Relaxed surfaces of LiNi8Co12YAlB6 (F-43m)

Miller indices refer to the conventional cell with roughly a = 10.5 Å. A slab's termination, or an adsorbate's site, needn't be the most stable one. Unless it was free, the lattice is the bulk crystal's, which may come from another functional.

A (111) slab (2 Al, 12 B, 24 Co, 2 Li, 16 Ni and 2 Y atoms, net moment 31.8 μB), relaxed in RPBE with the first 41 atoms held:
58
Lattice="7.5338 0 0 -3.7669 6.5244 0 0 0 26.7523" pbc="T T F"
Li 0 0 5.671
Co -1.231 2.234 6.526
Co 1.231 2.234 6.526
Co -2.448 4.341 6.526
Co 2.448 4.341 6.526
Co -1.216 6.474 6.526
Co 1.216 6.474 6.526
Ni 3.767 2.175 7.262
Al 0 4.35 7.539
B 2.068 1.194 8.074
B 5.466 1.194 8.074
B 3.767 4.137 8.074
Co 0 1.461 8.458
Co -2.502 5.794 8.458
Co 2.502 5.794 8.458
Ni 3.767 0.055 8.723
Ni 1.931 3.235 8.723
Ni 5.603 3.235 8.723
Ni 2.143 1.237 10.139
Ni 5.391 1.237 10.139
Ni 3.767 4.05 10.139
Co 0 2.894 10.45
Co -1.26 5.077 10.45
Co 1.26 5.077 10.45
B 3.767 0.163 10.898
B 2.025 3.18 10.898
B 5.509 3.18 10.898
Y 0 0 11.013
Ni 3.767 2.175 11.701
Co 2.506 0.049 12.566
Co 5.027 0.049 12.566
Co 1.296 2.146 12.566
Co 6.238 2.146 12.566
Li 0 4.35 12.551
Co 2.556 4.329 12.566
Co 4.977 4.329 12.566
Ni 0 0 13.638
Al 3.767 2.175 14.089
B 0 2.011 14.205
B -2.025 5.519 14.205
B 2.025 5.519 14.205
Co -1.271 3.616 14.658
Co 1.271 3.616 14.658
Co 0 5.818 14.658
Ni 1.803 1.041 14.876
Ni 5.73 1.041 14.876
Ni 3.767 4.442 14.876
Ni 0 1.987 16.298
Ni -2.046 5.531 16.298
Ni 2.046 5.531 16.298
Co 3.767 0.744 16.55
Co 2.528 2.89 16.55
Co 5.006 2.89 16.55
B 1.692 0.977 16.949
B 5.842 0.977 16.949
B 3.767 4.571 16.949
Y 0 4.35 17.46
Ni 0 0 17.643

A (111) slab with H added as an adsorbate (2 Al, 12 B, 24 Co, 1 H, 2 Li, 16 Ni and 2 Y atoms, net moment 31.7 μB), relaxed in RPBE with the first 40 atoms held:
59
Lattice="7.5338 0 0 -3.7669 6.5244 0 0 0 26.7523" pbc="T T F"
Ni 0 0 6.614
Y 0 4.35 6.807
B 1.691 0.976 7.302
B 5.843 0.976 7.302
B 3.767 4.572 7.302
Co 3.767 0.743 7.701
Co 2.527 2.891 7.701
Co 5.007 2.891 7.701
Ni 0 1.988 7.962
Ni -2.045 5.53 7.962
Ni 2.045 5.53 7.962
Ni 1.817 1.049 9.367
Ni 5.717 1.049 9.367
Ni 3.767 4.426 9.367
Co -1.296 3.601 9.628
Co 1.296 3.601 9.628
Co 0 5.846 9.628
B 0 2.011 10.048
B -2.025 5.519 10.048
B 2.025 5.519 10.048
Al 3.767 2.175 10.163
Ni 0 0 10.614
Co 2.506 0.049 11.687
Co 5.027 0.049 11.687
Co 1.296 2.146 11.687
Co 6.238 2.146 11.687
Li 0 4.35 11.701
Co 2.556 4.329 11.687
Co 4.977 4.329 11.687
Ni 3.767 2.175 12.551
Y 0 0 13.239
B 3.767 0.163 13.354
B 2.025 3.18 13.354
B 5.509 3.18 13.354
Co 0 2.894 13.803
Co -1.26 5.077 13.803
Co 1.26 5.077 13.803
Ni 2.143 1.237 14.114
Ni 5.391 1.237 14.114
Ni 3.767 4.05 14.114
Ni 3.767 0.064 15.525
Ni 1.941 3.227 15.538
Ni 5.592 3.227 15.538
Co 0 1.47 15.789
Co -2.504 5.803 15.792
Co 2.503 5.803 15.792
B 2.071 1.199 16.191
B 5.462 1.199 16.191
B 3.766 4.139 16.172
Al 0 4.334 16.665
Ni 3.766 2.177 17.004
Co -2.463 4.353 17.726
Co 2.462 4.352 17.727
Co -1.202 6.441 17.715
Co 1.201 6.441 17.715
Co -1.235 2.238 17.75
Co 1.234 2.238 17.75
Li 0 0.054 18.611
H -0.001 2.008 18.888
